Relaxed structures: Fm-3m NbC(100) on F-43m GaN(100)

2 cells of NbC(100) on 2 of GaN(100), with [010] along [001]; the film is strained by +0.5% and +0.5% in the plane and +0.1% along its normal. The learned potential PET-MAD placed the film on the substrate, for up to three pairs of terminations. DFT then relaxed up to 6 Å on each side of the interface, with the rest of the substrate held and the rest of the film rigid, and the same atoms of each slab alone.

The interface (12 C, 18 Ga, 18 N and 12 Nb atoms), relaxed in r2SCAN+rVV10:
60
Lattice="3.1795 3.1795 0 -3.1795 3.1795 0 0 0 48" pbc="T T F"
N -0.064 1.591 7.371
Ga 0.005 0.264 8.582
Ga 0.005 2.916 8.587
N -1.59 3.185 9.689
N 1.591 3.177 9.69
Ga -1.572 4.77 10.827
Ga 1.573 4.77 10.822
N 0 1.59 11.929
N 0.001 4.77 11.944
Ga 0 0 13.063
Ga 0 3.179 13.063
N -1.59 3.18 14.188
N 1.59 3.18 14.188
Ga -1.59 1.59 15.312
Ga 1.59 1.59 15.312
N 0 1.59 16.436
N 0 4.769 16.436
Ga 0 0 17.56
Ga 0 3.179 17.56
N -1.59 3.18 18.684
N 1.59 3.18 18.684
Ga -1.59 1.59 19.808
Ga 1.59 1.59 19.808
N 0 1.59 20.933
N 0 4.769 20.933
Ga 0.009 3.18 22.057
Ga 3.171 3.18 22.057
N -1.59 3.179 23.151
N 1.59 3.179 23.191
Ga -1.59 1.619 24.299
Ga -1.59 4.74 24.299
N 0 1.59 25.404
N 0 4.769 25.404
Ga 0.166 3.18 26.531
Ga 3.012 3.18 26.531
N -1.591 3.18 27.345
Nb -1.593 3.181 29.167
C -0.003 1.591 29.489
Nb 1.587 3.181 29.533
C -0.003 4.772 29.489
Nb -0.003 1.592 31.727
C -1.593 3.182 31.731
C 1.586 3.182 31.697
Nb -0.003 4.772 31.727
Nb -1.592 3.184 33.945
Nb 1.585 3.181 33.913
C -0.003 1.594 33.993
C -0.004 4.772 33.993
Nb -0.004 1.593 36.24
C -1.593 3.183 36.24
C 1.586 3.183 36.24
Nb -0.004 4.773 36.24
Nb -1.591 3.183 38.434
Nb 1.589 3.183 38.434
C -0.001 1.593 38.491
C -0.001 4.772 38.491
Nb 0 1.596 40.551
Nb 0 4.776 40.551
C -1.589 3.183 40.764
C 1.59 3.183 40.764

The slab of F-43m GaN(100) alone (18 Ga and 18 N atoms), relaxed in r2SCAN+rVV10:
36
Lattice="3.1795 3.1795 0 -3.1795 3.1795 0 0 0 33.6" pbc="T T F"
N -0.064 1.591 6.614
Ga 0.005 0.264 7.825
Ga 0.005 2.916 7.83
N -1.59 3.185 8.932
N 1.591 3.177 8.933
Ga -1.572 4.77 10.07
Ga 1.573 4.77 10.066
N 0 1.59 11.173
N 0.001 4.77 11.187
Ga 0 0 12.307
Ga 0 3.179 12.307
N -1.59 3.18 13.431
N 1.59 3.18 13.431
Ga -1.59 1.59 14.555
Ga 1.59 1.59 14.555
N 0 1.59 15.679
N 0 4.769 15.679
Ga 0 0 16.803
Ga 0 3.179 16.803
N -1.59 3.18 17.928
N 1.59 3.18 17.928
Ga -1.59 1.59 19.052
Ga 1.59 1.59 19.052
N 0 1.59 20.176
N 0 4.769 20.176
Ga -3.175 3.179 21.297
Ga -0.005 3.179 21.297
N -1.589 3.181 22.418
N 1.59 3.176 22.411
Ga 1.59 1.602 23.544
Ga 1.59 4.754 23.533
N -0.006 1.585 24.661
N 0.007 4.764 24.661
Ga -2.912 3.171 25.779
Ga -0.266 3.171 25.779
N -1.589 3.264 26.986

The strained slab of Fm-3m NbC(100) alone (12 C and 12 Nb atoms), relaxed in r2SCAN+rVV10:
24
Lattice="3.1795 3.1795 0 -3.1795 3.1795 0 0 0 25.6" pbc="T T F"
C -0.006 1.624 7.166
C -0.006 4.803 7.166
Nb -1.596 3.214 7.342
Nb 1.583 3.214 7.342
C -1.596 3.214 9.414
C 1.584 3.214 9.414
Nb -0.006 1.624 9.471
Nb -0.006 4.803 9.471
Nb -1.596 3.214 11.641
Nb 1.584 3.214 11.641
C -0.006 1.624 11.694
C -0.006 4.803 11.694
Nb -0.006 1.624 13.927
C -1.596 3.214 13.927
C 1.584 3.214 13.927
Nb -0.006 4.803 13.927
Nb -1.594 3.214 16.121
Nb 1.586 3.214 16.121
C -0.004 1.623 16.177
C -0.004 4.803 16.177
Nb -0.002 1.626 18.238
Nb -0.002 4.806 18.238
C -1.592 3.214 18.451
C 1.588 3.214 18.451

The interface (12 C, 18 Ga, 18 N and 12 Nb atoms), relaxed in r2SCAN+rVV10:
60
Lattice="3.1795 3.1795 0 -3.1795 3.1795 0 0 0 46.08" pbc="T T F"
Ga -1.588 4.769 6.926
N -0.079 1.592 7.487
N 0.078 4.771 7.494
Ga -0.001 0.003 8.62
Ga 0.001 3.18 8.62
N -1.589 3.177 9.748
N 1.59 3.185 9.749
Ga -1.589 1.591 10.87
Ga 1.59 1.591 10.87
N 0 1.59 11.989
N 0 4.769 11.989
Ga 0 0 13.113
Ga 0 3.179 13.113
N -1.59 3.18 14.237
N 1.59 3.18 14.237
Ga -1.59 1.59 15.361
Ga 1.59 1.59 15.361
N 0 1.59 16.486
N 0 4.769 16.486
Ga 0 0 17.61
Ga 0 3.179 17.61
N -1.59 3.18 18.734
N 1.59 3.18 18.734
Ga -1.59 1.59 19.858
Ga 1.59 1.59 19.858
N 0 1.586 20.977
N 0 4.773 20.98
Ga 0 0 22.103
Ga 0 3.178 22.087
N -1.58 3.179 23.216
N 1.581 3.179 23.216
Ga -1.589 1.59 24.344
Ga -1.59 4.768 24.345
N 0 1.482 25.471
N 0 4.875 25.47
Ga 0.003 3.179 26.071
C -1.578 3.178 27.866
C 1.574 3.179 27.865
Nb -0.003 1.49 28.006
Nb -0.002 4.868 28.006
Nb -1.576 3.178 30.149
Nb 1.571 3.179 30.149
C -0.002 1.577 30.152
C -0.003 4.78 30.152
Nb -0.001 1.59 32.344
Nb -0.004 4.767 32.344
C -1.588 3.179 32.393
C 1.583 3.178 32.393
C -0.003 1.589 34.634
Nb -1.593 3.178 34.634
Nb 1.587 3.178 34.634
C -0.003 4.768 34.634
Nb 0 1.589 36.828
Nb 0 4.768 36.828
C -1.59 3.178 36.885
C 1.589 3.178 36.885
Nb -1.589 3.181 38.945
Nb 1.591 3.181 38.945
C 0.001 1.589 39.159
C 0.001 4.768 39.159

The slab of F-43m GaN(100) alone (18 Ga and 18 N atoms), relaxed in r2SCAN+rVV10:
36
Lattice="3.1795 3.1795 0 -3.1795 3.1795 0 0 0 33.6" pbc="T T F"
Ga -1.588 4.769 7.24
N -0.079 1.592 7.802
N 0.078 4.771 7.808
Ga -0.001 0.003 8.935
Ga 0.001 3.18 8.935
N -1.589 3.177 10.063
N 1.59 3.185 10.064
Ga -1.589 1.591 11.185
Ga 1.59 1.591 11.184
N 0 1.59 12.304
N 0 4.769 12.304
Ga 0 0 13.428
Ga 0 3.179 13.428
N -1.59 3.18 14.552
N 1.59 3.18 14.552
Ga -1.59 1.59 15.676
Ga 1.59 1.59 15.676
N 0 1.59 16.8
N 0 4.769 16.8
Ga 0 0 17.924
Ga 0 3.179 17.924
N -1.59 3.18 19.048
N 1.59 3.18 19.048
Ga -1.59 1.59 20.172
Ga 1.59 1.59 20.172
N 0 1.591 21.291
N 0 4.767 21.291
Ga -3.179 3.179 22.41
Ga 0 3.179 22.414
N -1.596 3.178 23.53
N 1.596 3.178 23.53
Ga -1.589 4.768 24.664
Ga 1.59 4.768 24.664
N 0 1.505 25.796
N 0.001 4.85 25.796
Ga 0.001 3.178 26.377
